Relaxed surfaces of Sc3V7C8 (R-3m)

Miller indices refer to the conventional cell with roughly a = 3.0 Å, c = 71.6 Å. A slab's termination, or an adsorbate's site, needn't be the most stable one. Unless it was free, the lattice is the bulk crystal's, which may come from another functional.

A (0001) slab (8 C, 3 Sc and 7 V atoms), relaxed in r2SCAN with the first 10 atoms held:
18
Lattice="3.0399 0 0 -1.52 2.6327 0 0 0 36.6301" pbc="T T F"
V 0 1.755 12.46
C 0 0 13.525
Sc 1.52 0.878 14.969
C 0 1.755 16.412
V 0 0 17.478
C 0 1.755 18.607
Sc 1.52 0.878 19.983
C 0 0 21.548
V 0 1.755 22.488
V 1.52 0.878 24.776
V 0 0 7.501
C 0 1.755 8.322
Sc 1.52 0.878 9.97
C 0 0 11.317
C 0 0 25.759
V 0 1.755 26.961
C 1.52 0.878 28.217
V 0 0 29.116

A (1 0 -1 10) slab (40 C, 15 Sc and 35 V atoms), relaxed in r2SCAN with the first 44 atoms held:
90
Lattice="3.0399 0 0 0 25.5713 0 0 0 29.8101" pbc="T T F"
C 1.52 6.821 12.027
C 1.52 17.034 12.032
V 0 8.268 12.432
Sc 1.52 21.054 12.432
V 0 23.711 12.396
V 0 18.396 12.469
C 1.52 9.715 12.838
C 1.52 25.074 12.832
Sc 0 1.095 13.184
V 0 10.939 13.325
V 1.52 13.389 13.364
C 1.52 2.867 13.471
C 1.52 23.012 13.585
C 0 19.999 13.752
C 0 14.573 13.866
V 0 4.051 13.973
V 1.52 6.501 14.012
Sc 1.52 16.345 14.153
C 0 7.725 14.499
C 0 17.938 14.505
V 1.52 9.172 14.905
V 1.52 19.3 14.942
Sc 0 21.957 14.905
V 1.52 24.615 14.868
C 0 0.406 15.305
C 0 10.619 15.311
Sc 1.52 1.999 15.657
V 1.52 11.842 15.798
V 0 14.293 15.837
C 0 3.77 15.944
C 0 23.915 16.058
C 1.52 20.903 16.225
C 1.52 15.477 16.339
V 1.52 4.954 16.446
V 0 7.405 16.485
Sc 0 17.248 16.626
C 1.52 8.628 16.972
C 1.52 18.841 16.978
V 0 25.518 17.341
V 0 10.075 17.378
V 0 20.203 17.415
Sc 1.52 22.861 17.378
C 1.52 1.309 17.778
C 1.52 11.522 17.783
V 0 21.939 7.713
C 1.52 23.268 7.722
Sc 0 24.843 8.128
C 1.52 1.107 8.522
C 1.52 20.88 8.578
V 0 2.171 9.106
V 1.52 4.771 9.46
C 0 6.019 9.616
Sc 0 19.933 9.837
V 1.52 22.705 9.892
V 1.52 7.402 10.154
C 0 24.125 10.303
C 0 8.855 10.353
Sc 1.52 0.116 10.683
V 1.52 10.02 10.926
C 0 1.928 11.01
C 0 21.898 11.071
V 0 12.434 11.205
C 1.52 13.638 11.309
C 1.52 18.462 11.251
V 1.52 3.15 11.509
Sc 0 15.384 11.623
V 0 5.577 11.666
V 0 12.767 18.144
Sc 0 2.959 18.187
V 1.52 15.193 18.301
C 1.52 4.705 18.501
V 0 5.91 18.605
C 1.52 25.453 18.559
C 0 22.017 18.739
C 0 16.415 18.8
V 1.52 8.323 18.884
Sc 1.52 18.228 19.127
C 0 9.489 19.457
C 0 19.79 19.507
V 1.52 10.942 19.656
V 1.52 21.21 19.918
Sc 0 23.982 19.973
C 0 12.324 20.195
V 1.52 13.573 20.35
V 0 16.172 20.704
C 1.52 23.035 21.232
C 1.52 17.236 21.288
Sc 0 19.071 21.682
C 1.52 20.647 22.089
V 0 21.976 22.097

A (0 1 -1 11) slab (40 C, 15 Sc and 35 V atoms), relaxed in r2SCAN with the first 33 atoms held:
90
Lattice="3.0399 0 0 1.52 25.8856 0 0 0 27.9067" pbc="T T F"
C 3.04 14.401 11.787
V 1.52 7.782 11.964
Sc 3.04 10.434 12.084
C 3.04 19.771 12.053
V 1.52 13.086 12.204
C 1.52 22.827 12.336
V 1.52 0.264 12.725
V 3.04 2.634 12.732
V 1.52 5.005 12.739
C 3.04 8.327 13.128
V 3.04 18.069 13.26
C 1.52 11.383 13.411
Sc 1.52 20.72 13.38
V 3.04 23.372 13.5
C 1.52 16.753 13.677
C 3.04 0.848 13.905
C 1.52 3.439 14.001
Sc 3.04 15.086 13.953
C 1.52 13.42 14.229
V 3.04 6.801 14.406
Sc 1.52 9.452 14.526
C 1.52 18.789 14.496
V 3.04 12.104 14.646
C 3.04 21.845 14.778
V 1.52 1.653 15.175
V 3.04 4.023 15.182
V 1.52 25.168 15.168
C 1.52 7.345 15.571
V 1.52 17.087 15.703
Sc 3.04 19.738 15.823
C 3.04 10.401 15.854
V 1.52 22.39 15.943
C 3.04 15.771 16.12
V 1.52 1.996 8.138
C 3.04 0.573 8.178
V 3.04 4.536 8.228
C 1.52 18.566 8.501
V 3.04 19.89 8.515
Sc 1.52 22.766 8.454
C 1.52 13.776 8.728
Sc 3.04 17.014 8.871
V 3.04 25.457 8.893
C 1.52 5.435 9.138
C 1.52 15.167 9.078
C 3.04 2.87 9.162
Sc 1.52 11.601 9.517
C 1.52 20.84 9.506
V 3.04 8.457 9.761
C 3.04 23.703 9.805
V 3.04 14.086 9.855
V 3.04 1.218 10.354
V 1.52 3.573 10.397
V 3.04 6.002 10.397
C 1.52 9.32 10.533
V 1.52 19.059 10.735
C 3.04 12.272 10.861
Sc 3.04 21.693 10.902
C 3.04 17.698 11.094
V 1.52 24.296 11.05
C 1.52 1.841 11.532
Sc 1.52 16.115 11.47
C 3.04 4.413 11.609
C 3.04 25.795 16.274
C 3.04 2.459 16.381
Sc 1.52 14.053 16.435
C 3.04 12.468 16.808
V 1.52 5.868 16.861
Sc 3.04 8.472 17.007
C 3.04 17.87 17.035
V 1.52 11.11 17.17
C 1.52 20.712 17.275
V 3.04 24.173 17.42
V 3.04 0.802 17.454
V 1.52 3.115 17.556
C 3.04 6.464 18.097
V 3.04 16.071 18.056
V 3.04 21.646 18.141
C 1.52 23.098 18.05
C 1.52 9.326 18.403
Sc 1.52 18.55 18.386
C 1.52 1.278 18.743
C 1.52 14.98 18.826
Sc 3.04 13.152 19.033
V 3.04 4.763 19.1
C 1.52 16.37 19.178
V 3.04 10.281 19.387
C 1.52 11.599 19.405
Sc 1.52 7.388 19.459
V 3.04 2.22 19.657
C 1.52 3.661 19.677
